Relaxed structures from a DFT study of the reaction O-H* + Hf(NMe2)4 → O-Hf(NMe2)3* + HNMe2 (first ligand exchange) on TiN(111), with a full layer of O in the places of the next N, and H on one O in three

They can include metastable forms and reference structures, such as a clean host or a free molecule. Learned potentials proposed many of the starting structures, and made any amorphous part.

A slab (H4N36O24Ti48), relaxed in r2SCAN+rVV10 with the first 48 atoms held:
112
Lattice="10.3475 0 0 -5.1737 8.9612 0 0 0 30" pbc="T T F"
O 1.725 0 6
O 6.898 0 6
O -0.862 1.494 6
O 4.311 1.494 6
O 1.725 2.987 6
O 6.898 2.987 6
O -0.862 4.481 6
O 4.311 4.481 6
O -3.449 5.974 6
O 1.725 5.974 6
O -0.862 7.468 6
O 4.312 7.468 6
Ti 3.449 0 6.95
Ti 8.623 0 6.95
Ti 0.862 1.494 6.95
Ti 6.036 1.494 6.95
Ti -1.725 2.987 6.95
Ti 3.449 2.987 6.95
Ti 0.862 4.481 6.95
Ti 6.036 4.481 6.95
Ti -1.725 5.974 6.95
Ti 3.449 5.974 6.95
Ti -4.311 7.468 6.95
Ti 0.862 7.468 6.95
N 0 0 8.169
N 5.174 0 8.169
N 2.587 1.494 8.169
N 7.761 1.494 8.169
N 0 2.987 8.169
N 5.174 2.987 8.169
N -2.587 4.481 8.169
N 2.587 4.481 8.169
N 0 5.974 8.169
N 5.174 5.974 8.169
N -2.587 7.468 8.169
N 2.587 7.468 8.169
Ti 1.725 0 9.389
Ti 6.898 0 9.389
Ti -0.862 1.494 9.389
Ti 4.311 1.494 9.389
Ti 1.725 2.987 9.389
Ti 6.898 2.987 9.389
Ti -0.862 4.481 9.389
Ti 4.311 4.481 9.389
Ti -3.449 5.974 9.389
Ti 1.725 5.974 9.389
Ti -0.862 7.468 9.389
Ti 4.312 7.468 9.389
N 0.86 1.497 10.611
N 6.034 1.496 10.613
N -1.72 2.986 10.612
N 3.453 2.986 10.611
N 0.86 4.476 10.613
N 6.033 4.476 10.61
N -1.727 5.976 10.611
N 3.447 5.978 10.612
N -4.308 7.467 10.612
N 0.866 7.467 10.612
N -1.727 8.957 10.612
N 3.446 8.956 10.61
Ti 2.584 1.494 11.832
Ti 7.76 1.492 11.833
Ti 5.174 2.987 11.85
Ti 2.587 4.479 11.832
Ti 7.759 4.477 11.832
Ti -0.002 5.973 11.831
Ti 5.173 5.973 11.833
Ti -2.587 7.467 11.849
Ti 2.588 7.468 11.849
Ti 0 8.959 11.832
Ti 5.173 8.959 11.831
Ti 0.001 2.987 11.851
N -0.856 1.501 13.066
N 4.316 1.503 13.066
N 1.712 2.987 13.067
N 6.885 2.985 13.067
N -0.857 4.468 13.066
N 4.317 4.469 13.067
N -3.444 5.983 13.066
N 1.73 5.983 13.066
N -0.876 7.466 13.066
N 4.298 7.466 13.067
N -3.444 8.949 13.066
N 1.73 8.949 13.066
Ti 3.489 0.07 14.249
Ti 8.663 0.067 14.249
Ti 0.903 1.421 14.247
Ti 6.077 1.421 14.248
Ti 3.366 2.986 14.248
Ti 8.541 2.984 14.248
Ti 0.902 4.549 14.248
Ti 6.077 4.549 14.249
Ti -1.685 5.9 14.249
Ti 3.489 5.903 14.249
Ti 0.778 7.465 14.247
Ti 5.954 7.466 14.248
O 2.586 1.49 15.267
O 7.76 1.49 15.267
O 2.585 4.478 15.267
O 7.76 4.478 15.267
O -0.001 5.972 15.267
O 5.173 5.971 15.268
O -0.002 8.958 15.267
O 5.172 8.959 15.267
O -0.001 2.985 15.379
O 5.173 2.985 15.379
O -2.588 7.465 15.38
O 2.585 7.466 15.38
H 0 2.986 16.342
H 5.172 2.985 16.342
H -2.584 7.467 16.342
H 2.578 7.469 16.342

A slab (C6H21HfN39O24Ti48), relaxed in r2SCAN+rVV10 with the first 48 atoms held:
139
Lattice="10.3475 0 0 -5.1737 8.9612 0 0 0 30" pbc="T T F"
O 1.725 0 6
O 6.898 0 6
O -0.862 1.494 6
O 4.311 1.494 6
O 1.725 2.987 6
O 6.898 2.987 6
O -0.862 4.481 6
O 4.311 4.481 6
O -3.449 5.974 6
O 1.725 5.974 6
O -0.862 7.468 6
O 4.312 7.468 6
Ti 3.449 0 6.95
Ti 8.623 0 6.95
Ti 0.862 1.494 6.95
Ti 6.036 1.494 6.95
Ti -1.725 2.987 6.95
Ti 3.449 2.987 6.95
Ti 0.862 4.481 6.95
Ti 6.036 4.481 6.95
Ti -1.725 5.974 6.95
Ti 3.449 5.974 6.95
Ti -4.311 7.468 6.95
Ti 0.862 7.468 6.95
N 0 0 8.169
N 5.174 0 8.169
N 2.587 1.494 8.169
N 7.761 1.494 8.169
N 0 2.987 8.169
N 5.174 2.987 8.169
N -2.587 4.481 8.169
N 2.587 4.481 8.169
N 0 5.974 8.169
N 5.174 5.974 8.169
N -2.587 7.468 8.169
N 2.587 7.468 8.169
Ti 1.725 0 9.389
Ti 6.898 0 9.389
Ti -0.862 1.494 9.389
Ti 4.311 1.494 9.389
Ti 1.725 2.987 9.389
Ti 6.898 2.987 9.389
Ti -0.862 4.481 9.389
Ti 4.311 4.481 9.389
Ti -3.449 5.974 9.389
Ti 1.725 5.974 9.389
Ti -0.862 7.468 9.389
Ti 4.312 7.468 9.389
N 0.86 1.496 10.614
N 6.034 1.496 10.611
N -1.72 2.986 10.613
N 3.453 2.986 10.614
N 0.86 4.477 10.611
N 6.033 4.476 10.613
N -1.727 5.978 10.613
N 3.447 5.976 10.611
N -4.308 7.467 10.611
N 0.865 7.468 10.611
N -1.727 8.957 10.613
N 3.448 8.958 10.611
Ti 0 0 11.834
Ti 2.585 1.493 11.838
Ti 7.76 1.493 11.833
Ti 0.004 2.991 11.849
Ti 5.175 2.982 11.849
Ti 2.588 4.477 11.834
Ti 7.76 4.479 11.831
Ti -0.003 5.974 11.833
Ti 5.172 5.972 11.833
Ti -2.592 7.469 11.849
Ti 2.587 7.467 11.847
Ti -0.002 8.959 11.834
N -0.86 1.496 13.068
N 4.316 1.504 13.07
N 1.71 2.984 13.07
N 6.883 2.988 13.066
N -0.857 4.466 13.066
N 4.313 4.473 13.069
N -3.441 5.983 13.065
N 1.729 5.98 13.058
N -0.869 7.468 13.069
N 4.301 7.467 13.058
N -3.441 8.949 13.07
N 1.728 8.951 13.057
Ti 6.075 1.421 14.245
Ti 8.538 2.98 14.246
Ti 0.903 4.548 14.246
Ti 6.073 4.553 14.247
Ti -1.679 5.903 14.246
Ti 5.954 7.467 14.245
Ti 8.641 0.031 14.251
Ti 3.496 0.067 14.253
Ti 0.898 1.416 14.251
Ti 3.364 2.992 14.252
Ti 3.47 5.94 14.25
Ti 0.821 7.465 14.25
O 2.586 1.491 15.272
O 7.756 1.49 15.257
O 2.583 4.489 15.28
O 7.759 4.478 15.269
O 0.001 5.969 15.257
O 5.173 5.975 15.257
O 0.01 8.957 15.28
O 5.165 8.951 15.28
O -0.001 2.986 15.381
O 5.174 2.984 15.38
O -2.589 7.465 15.38
O 2.586 7.466 15.405
H -0.001 2.997 16.344
H 5.184 2.974 16.343
H -2.6 7.46 16.343
H 9.668 0.768 17.446
H 3.599 4.683 17.442
H 8.601 2.174 17.544
H 5.35 4.909 17.549
H -1.014 6.369 17.543
Hf 2.585 7.468 17.483
H -0.325 7.995 17.454
C 8.898 1.248 18.059
C 4.396 5.112 18.059
C -0.357 7.084 18.061
N 7.749 0.379 18.237
N 0.969 6.518 18.23
N 4.213 6.541 18.235
H 6.327 1.935 18.299
H 0.32 4.513 18.275
H 6.271 6.996 18.311
C 6.671 1.076 18.9
C 0.903 5.229 18.879
C 5.351 7.13 18.904
H 9.344 1.522 19.027
H 4.407 4.591 19.028
H 1.898 4.813 19.035
H -0.812 7.326 19.033
H 5.82 0.417 19.071
H 5.203 8.197 19.07
H 6.99 1.473 19.874
H 0.409 5.298 19.859
H 5.528 6.659 19.881

A slab (C6H21HfN39O24Ti48), relaxed in r2SCAN+rVV10 with the first 48 atoms held:
139
Lattice="10.3475 0 0 -5.1737 8.9612 0 0 0 30" pbc="T T F"
O 1.725 0 6
O 6.898 0 6
O -0.862 1.494 6
O 4.311 1.494 6
O 1.725 2.987 6
O 6.898 2.987 6
O -0.862 4.481 6
O 4.311 4.481 6
O -3.449 5.974 6
O 1.725 5.974 6
O -0.862 7.468 6
O 4.312 7.468 6
Ti 3.449 0 6.95
Ti 8.623 0 6.95
Ti 0.862 1.494 6.95
Ti 6.036 1.494 6.95
Ti -1.725 2.987 6.95
Ti 3.449 2.987 6.95
Ti 0.862 4.481 6.95
Ti 6.036 4.481 6.95
Ti -1.725 5.974 6.95
Ti 3.449 5.974 6.95
Ti -4.311 7.468 6.95
Ti 0.862 7.468 6.95
N 0 0 8.169
N 5.174 0 8.169
N 2.587 1.494 8.169
N 7.761 1.494 8.169
N 0 2.987 8.169
N 5.174 2.987 8.169
N -2.587 4.481 8.169
N 2.587 4.481 8.169
N 0 5.974 8.169
N 5.174 5.974 8.169
N -2.587 7.468 8.169
N 2.587 7.468 8.169
Ti 1.725 0 9.389
Ti 6.898 0 9.389
Ti -0.862 1.494 9.389
Ti 4.311 1.494 9.389
Ti 1.725 2.987 9.389
Ti 6.898 2.987 9.389
Ti -0.862 4.481 9.389
Ti 4.311 4.481 9.389
Ti -3.449 5.974 9.389
Ti 1.725 5.974 9.389
Ti -0.862 7.468 9.389
Ti 4.312 7.468 9.389
N 0.859 1.497 10.612
N 6.034 1.496 10.612
N -1.721 2.986 10.613
N 3.454 2.987 10.613
N 0.86 4.477 10.612
N 6.034 4.476 10.613
N -1.727 5.977 10.613
N 3.448 5.977 10.61
N -4.308 7.467 10.612
N 0.865 7.466 10.61
N -1.727 8.956 10.612
N 3.447 8.958 10.61
Ti 0 0 11.833
Ti 2.585 1.492 11.831
Ti 7.761 1.494 11.834
Ti 0.001 2.992 11.85
Ti 5.178 2.983 11.85
Ti 2.587 4.478 11.833
Ti 7.76 4.479 11.839
Ti -0.003 5.973 11.834
Ti 5.173 5.971 11.834
Ti -2.592 7.466 11.849
Ti 2.586 7.467 11.846
Ti -0.001 8.959 11.833
N -0.862 1.497 13.069
N 4.315 1.505 13.065
N 1.71 2.983 13.066
N 6.883 2.988 13.07
N -0.858 4.466 13.07
N 4.314 4.474 13.069
N -3.442 5.983 13.07
N 1.727 5.981 13.057
N -0.869 7.465 13.069
N 4.301 7.465 13.057
N -3.441 8.949 13.065
N 1.73 8.952 13.057
Ti 3.494 0.068 14.247
Ti 0.899 1.417 14.246
Ti 6.077 1.422 14.245
Ti 3.365 2.99 14.246
Ti 0.901 4.549 14.246
Ti 5.953 7.465 14.245
Ti 8.642 0.031 14.252
Ti 8.538 2.979 14.251
Ti 6.071 4.554 14.253
Ti -1.679 5.903 14.251
Ti 3.467 5.938 14.25
Ti 0.821 7.468 14.25
O 5.174 0 15.257
O 2.586 1.491 15.27
O 7.756 1.48 15.28
O 2.582 4.48 15.257
O 7.759 4.478 15.272
O 0.009 5.975 15.279
O 5.165 5.979 15.28
O 5.173 8.955 15.256
O 0 2.985 15.38
O 5.172 2.984 15.38
O -2.589 7.466 15.38
O 2.585 7.465 15.406
H 0.01 2.99 16.343
H 5.175 2.968 16.343
H -2.601 7.469 16.343
H 8.766 1.292 17.443
H 4.493 5.2 17.441
H 0.17 1.071 17.549
H 3.425 3.795 17.549
H -0.323 6.928 17.462
Hf 2.583 7.465 17.484
H -1.015 8.553 17.535
C 9.565 0.863 18.058
C 3.725 4.722 18.059
C -0.358 7.844 18.061
N 2.579 5.594 18.239
N 0.966 8.415 18.229
N 4.211 8.394 18.23
H 5.484 1.456 18.252
H 1.154 4.04 18.318
H -4.077 7.944 18.296
C 6.067 0.749 18.865
C 1.503 4.901 18.912
C 5.353 7.806 18.893
H 7.061 1.17 19.02
H -0.772 1.382 19.029
H 4.174 4.451 19.027
H -0.817 7.609 19.033
H 0.655 5.562 19.087
H 5.208 6.738 19.055
H 5.571 0.689 19.844
H 1.829 4.507 19.886
H 5.533 8.274 19.871

A slab (C6H21HfN39O24Ti48), relaxed in r2SCAN+rVV10 with the first 48 atoms held:
139
Lattice="10.3475 0 0 -5.1737 8.9612 0 0 0 30" pbc="T T F"
O 1.725 0 6
O 6.898 0 6
O -0.862 1.494 6
O 4.311 1.494 6
O 1.725 2.987 6
O 6.898 2.987 6
O -0.862 4.481 6
O 4.311 4.481 6
O -3.449 5.974 6
O 1.725 5.974 6
O -0.862 7.468 6
O 4.312 7.468 6
Ti 3.449 0 6.95
Ti 8.623 0 6.95
Ti 0.862 1.494 6.95
Ti 6.036 1.494 6.95
Ti -1.725 2.987 6.95
Ti 3.449 2.987 6.95
Ti 0.862 4.481 6.95
Ti 6.036 4.481 6.95
Ti -1.725 5.974 6.95
Ti 3.449 5.974 6.95
Ti -4.311 7.468 6.95
Ti 0.862 7.468 6.95
N 0 0 8.169
N 5.174 0 8.169
N 2.587 1.494 8.169
N 7.761 1.494 8.169
N 0 2.987 8.169
N 5.174 2.987 8.169
N -2.587 4.481 8.169
N 2.587 4.481 8.169
N 0 5.974 8.169
N 5.174 5.974 8.169
N -2.587 7.468 8.169
N 2.587 7.468 8.169
Ti 1.725 0 9.389
Ti 6.898 0 9.389
Ti -0.862 1.494 9.389
Ti 4.311 1.494 9.389
Ti 1.725 2.987 9.389
Ti 6.898 2.987 9.389
Ti -0.862 4.481 9.389
Ti 4.311 4.481 9.389
Ti -3.449 5.974 9.389
Ti 1.725 5.974 9.389
Ti -0.862 7.468 9.389
Ti 4.312 7.468 9.389
N 8.624 0.001 10.601
N 0.864 1.499 10.608
N 6.029 1.496 10.611
N -1.721 2.991 10.608
N 3.449 2.985 10.621
N 0.862 4.48 10.614
N 6.031 4.475 10.616
N -1.726 5.975 10.621
N 3.449 5.973 10.611
N -4.306 7.463 10.611
N 0.862 7.466 10.611
N -1.727 8.954 10.616
Ti 5.169 0 11.843
Ti 2.578 1.479 11.846
Ti 7.751 1.499 11.81
Ti 2.592 4.489 11.838
Ti 7.754 4.469 11.844
Ti 0.004 5.981 11.839
Ti 5.177 5.969 11.844
Ti 2.591 7.474 11.827
Ti -5.163 8.956 11.809
Ti 0.003 2.991 11.854
Ti 5.173 2.976 11.852
Ti -2.598 7.462 11.855
N -0.851 1.512 13.026
N 4.308 7.439 13.027
N 1.702 8.945 13.027
N 4.319 1.506 13.074
N 1.712 2.988 13.068
N 6.895 2.984 13.08
N -0.855 4.472 13.067
N 4.312 4.479 13.082
N -3.442 5.987 13.076
N 1.724 5.972 13.081
N -0.863 7.468 13.081
N -3.451 8.957 13.081
Ti 8.632 0.019 14.074
Ti 6.091 1.431 14.239
Ti 3.365 2.986 14.249
Ti 5.955 7.486 14.232
Ti 3.506 0.069 14.256
Ti 0.872 1.471 14.278
Ti 8.6 2.987 14.275
Ti 0.854 4.468 14.323
Ti 6.066 4.565 14.26
Ti -1.682 5.902 14.251
Ti 3.443 5.949 14.296
Ti 0.846 7.454 14.291
O 2.575 1.481 15.276
O -0.011 2.97 15.272
O 2.583 4.486 15.274
O 7.757 4.465 15.277
O 0.006 5.977 15.276
O 5.161 5.981 15.262
O 0.009 8.957 15.264
O 7.82 1.41 15.352
O 5.173 2.982 15.379
O -2.586 7.469 15.387
O 2.654 7.557 15.379
O 5.049 8.958 15.385
H 5.149 2.949 16.341
H -2.551 7.459 16.349
H -0.402 2.218 16.774
Hf 3.364 8.83 16.942
H 5.913 7.075 17.134
H 4.934 1.082 17.573
H 0.077 7.696 17.55
H 1.187 0.777 17.723
N -0.667 1.763 17.663
H 8.137 3.181 17.747
N 6.782 0.143 17.922
H 6.302 2.178 17.902
H 1.642 6.982 17.932
C 5.854 1.217 18.163
C 5.57 6.982 18.161
C 0.972 7.816 18.175
C 0.603 1.455 18.344
N 4.301 7.657 18.339
C -1.433 2.784 18.4
H 5.485 5.905 18.366
H 1.183 2.372 18.497
H -0.78 3.613 18.692
H -4.01 7.385 18.845
H 5.56 1.268 19.222
H 0.684 7.707 19.231
H 0.405 0.982 19.306
H 8.463 2.348 19.292
C 3.859 7.49 19.711
H 2.943 8.047 19.9
H 3.68 6.43 19.951
H 4.625 7.848 20.417

A slab (C6H21HfN39O24Ti48), relaxed in r2SCAN+rVV10 with the first 48 atoms held:
139
Lattice="10.3475 0 0 -5.1737 8.9612 0 0 0 30" pbc="T T F"
O 1.725 0 6
O 6.898 0 6
O -0.862 1.494 6
O 4.312 1.494 6
O 1.725 2.987 6
O 6.898 2.987 6
O -0.862 4.481 6
O 4.312 4.481 6
O -3.449 5.974 6
O 1.725 5.974 6
O -0.862 7.468 6
O 4.312 7.468 6
Ti 3.449 0 6.95
Ti 8.623 0 6.95
Ti 0.862 1.494 6.95
Ti 6.036 1.494 6.95
Ti -1.725 2.987 6.95
Ti 3.449 2.987 6.95
Ti 0.862 4.481 6.95
Ti 6.036 4.481 6.95
Ti -1.725 5.974 6.95
Ti 3.449 5.974 6.95
Ti -4.312 7.468 6.95
Ti 0.862 7.468 6.95
N 0 0 8.17
N 5.174 0 8.17
N 2.587 1.494 8.17
N 7.761 1.494 8.17
N 0 2.987 8.17
N 5.174 2.987 8.17
N -2.587 4.481 8.17
N 2.587 4.481 8.17
N 0 5.974 8.17
N 5.174 5.974 8.17
N -2.587 7.468 8.17
N 2.587 7.468 8.17
Ti 1.725 0 9.389
Ti 6.898 0 9.389
Ti -0.862 1.494 9.389
Ti 4.312 1.494 9.389
Ti 1.725 2.987 9.389
Ti 6.898 2.987 9.389
Ti -0.862 4.481 9.389
Ti 4.312 4.481 9.389
Ti -3.449 5.974 9.389
Ti 1.725 5.974 9.389
Ti -0.862 7.468 9.389
Ti 4.312 7.468 9.389
N 8.622 0.001 10.611
N 0.863 1.498 10.615
N 6.035 1.49 10.606
N -1.724 2.989 10.609
N 3.449 2.986 10.612
N 0.868 4.48 10.616
N 6.032 4.478 10.61
N -1.725 5.977 10.613
N 3.45 5.977 10.615
N -4.314 7.471 10.616
N 0.863 7.463 10.615
N -1.729 8.953 10.616
Ti 5.173 0.006 11.839
Ti 10.343 0.005 11.839
Ti 2.591 1.487 11.843
Ti 7.757 1.5 11.811
Ti -0.016 2.993 11.841
Ti 5.175 2.97 11.835
Ti -2.589 4.489 11.829
Ti 2.598 4.479 11.834
Ti -0.007 5.972 11.84
Ti 5.187 5.967 11.845
Ti -2.595 7.455 11.842
Ti 2.593 7.471 11.849
N 4.303 1.506 13.043
N 6.899 2.981 13.043
N -0.841 4.481 13.045
N 9.491 1.478 13.056
N 1.734 2.983 13.075
N 4.297 4.484 13.058
N -3.439 5.992 13.068
N 1.721 5.971 13.077
N -0.87 7.452 13.081
N 4.292 7.471 13.068
N 1.725 8.947 13.054
N -3.452 8.958 13.075
Ti 3.491 0.062 14.234
Ti 6.003 1.437 14.183
Ti -1.694 2.993 14.165
Ti 6.026 4.516 14.165
Ti 5.95 7.485 14.241
Ti 8.614 0.007 14.295
Ti 0.887 1.486 14.311
Ti 3.466 2.982 14.291
Ti 0.893 4.481 14.298
Ti -1.708 5.882 14.255
Ti 3.428 5.986 14.309
Ti 0.843 7.441 14.317
O -0.008 0.019 15.275
O 2.591 1.487 15.271
O 0.001 2.983 15.259
O 2.605 4.477 15.272
O -0.013 5.955 15.281
O 5.173 5.969 15.274
O 2.572 7.478 15.268
O -0.002 8.953 15.259
O 7.712 1.557 15.438
O 5.275 2.975 15.416
O 7.713 4.409 15.421
O -2.592 7.469 15.384
H -2.572 7.576 16.34
Hf 6.889 2.908 16.743
H -0.754 3.116 16.746
H 5.545 5.242 16.753
H 6.255 0.046 17.251
H 3.917 3.709 17.528
N -1.289 3.111 17.636
H 9.252 1.018 17.732
N 5.734 4.77 17.661
H -1.006 5.188 17.69
H -3.022 6.088 18.047
C 4.388 4.443 18.18
H 3.762 5.341 18.195
C 6.198 0.377 18.288
C -0.836 1.891 18.331
C -0.857 4.327 18.342
N 6.381 1.817 18.401
H 0.252 1.912 18.46
C 6.366 5.812 18.482
H 5.729 6.703 18.534
H 0.21 4.274 18.584
H 5.213 0.072 18.673
H 1.789 8.795 18.866
H 4.466 4.038 19.188
H 9.033 1.815 19.307
H -1.42 4.452 19.269
H 6.537 5.45 19.498
C 6.337 2.224 19.782
H 6.578 3.284 19.893
H 5.344 2.057 20.23
H 7.054 1.655 20.396

A slab (C6H21HfN39O24Ti48), relaxed in r2SCAN+rVV10 with the first 48 atoms held:
139
Lattice="10.3475 0 0 -5.1737 8.9612 0 0 0 30" pbc="T T F"
O 1.725 0 6
O 6.898 0 6
O -0.862 1.494 6
O 4.311 1.494 6
O 1.725 2.987 6
O 6.898 2.987 6
O -0.862 4.481 6
O 4.311 4.481 6
O -3.449 5.974 6
O 1.725 5.974 6
O -0.862 7.468 6
O 4.312 7.468 6
Ti 3.449 0 6.95
Ti 8.623 0 6.95
Ti 0.862 1.494 6.95
Ti 6.036 1.494 6.95
Ti -1.725 2.987 6.95
Ti 3.449 2.987 6.95
Ti 0.862 4.481 6.95
Ti 6.036 4.481 6.95
Ti -1.725 5.974 6.95
Ti 3.449 5.974 6.95
Ti -4.311 7.468 6.95
Ti 0.862 7.468 6.95
N 0 0 8.169
N 5.174 0 8.169
N 2.587 1.494 8.169
N 7.761 1.494 8.169
N 0 2.987 8.169
N 5.174 2.987 8.169
N -2.587 4.481 8.169
N 2.587 4.481 8.169
N 0 5.974 8.169
N 5.174 5.974 8.169
N -2.587 7.468 8.169
N 2.587 7.468 8.169
Ti 1.725 0 9.389
Ti 6.898 0 9.389
Ti -0.862 1.494 9.389
Ti 4.311 1.494 9.389
Ti 1.725 2.987 9.389
Ti 6.898 2.987 9.389
Ti -0.862 4.481 9.389
Ti 4.311 4.481 9.389
Ti -3.449 5.974 9.389
Ti 1.725 5.974 9.389
Ti -0.862 7.468 9.389
Ti 4.312 7.468 9.389
N 0.862 1.494 10.621
N 6.036 1.5 10.61
N -1.718 2.985 10.617
N 3.456 2.988 10.617
N 0.863 4.472 10.61
N 6.036 4.48 10.621
N -1.732 5.975 10.608
N 3.45 5.973 10.611
N -4.312 7.467 10.614
N 0.86 7.467 10.602
N -1.732 8.959 10.607
N 3.449 8.96 10.611
Ti 5.171 0.009 11.811
Ti 2.598 1.492 11.843
Ti 7.761 1.498 11.843
Ti -2.572 4.479 11.846
Ti 2.588 4.474 11.844
Ti -0.005 5.961 11.809
Ti 5.16 5.974 11.838
Ti 2.578 7.467 11.826
Ti 5.163 8.96 11.839
Ti 0.01 2.993 11.855
Ti 5.185 2.981 11.852
Ti -2.593 7.467 11.855
N 6.921 0.01 13.027
N 1.748 5.961 13.027
N -0.887 7.466 13.026
N 4.314 1.494 13.081
N 9.483 1.493 13.081
N 1.707 2.985 13.076
N 6.881 2.986 13.075
N -0.86 4.479 13.08
N 4.311 4.477 13.082
N -3.446 5.983 13.068
N 4.311 7.466 13.081
N -3.449 8.949 13.067
Ti 0.838 7.468 14.073
Ti 6.06 1.413 14.24
Ti 0.884 4.557 14.232
Ti 3.457 0.017 14.275
Ti 8.64 0.004 14.291
Ti 0.9 1.419 14.251
Ti 3.357 3.001 14.26
Ti 8.532 2.97 14.255
Ti 6.077 4.551 14.251
Ti -1.711 5.953 14.277
Ti 3.472 5.965 14.296
Ti -4.3 7.467 14.323
O 2.598 1.487 15.277
O 7.754 1.482 15.264
O -2.575 4.483 15.276
O 2.583 4.493 15.262
O 5.167 5.977 15.275
O -2.571 7.466 15.272
O 5.164 8.955 15.276
O -0.005 2.985 15.387
O 5.175 2.983 15.378
O 0.062 6.077 15.385
O 2.472 7.452 15.378
O 0.039 8.866 15.353
H -0.015 2.95 16.349
H 5.211 2.986 16.341
H -1.725 7.427 16.775
Hf 1.013 7.472 16.941
H 1.269 4.389 17.135
H 8.81 0.798 17.55
H 6.93 2.24 17.573
H -1.264 5.323 17.708
N -1.198 7.424 17.663
H 3.515 0.506 17.765
N 6.827 0.169 17.922
H 5.298 1.595 17.895
H 3.478 8.048 17.939
C 8.261 0.083 18.177
C 6.353 1.508 18.16
C 1.521 4.641 18.162
N 1.565 6.078 18.34
C -1.562 6.163 18.335
H 2.499 4.18 18.367
C -1.7 8.59 18.41
H -2.646 6.114 18.487
H -2.743 8.434 18.705
H 0.791 4.175 18.846
H 8.496 0.285 19.233
H 6.45 1.789 19.221
H -1.053 6.094 19.296
H -1.095 8.757 19.303
C 1.927 6.379 19.713
H 1.899 7.451 19.9
H 2.934 6.008 19.954
H 1.234 5.892 20.418
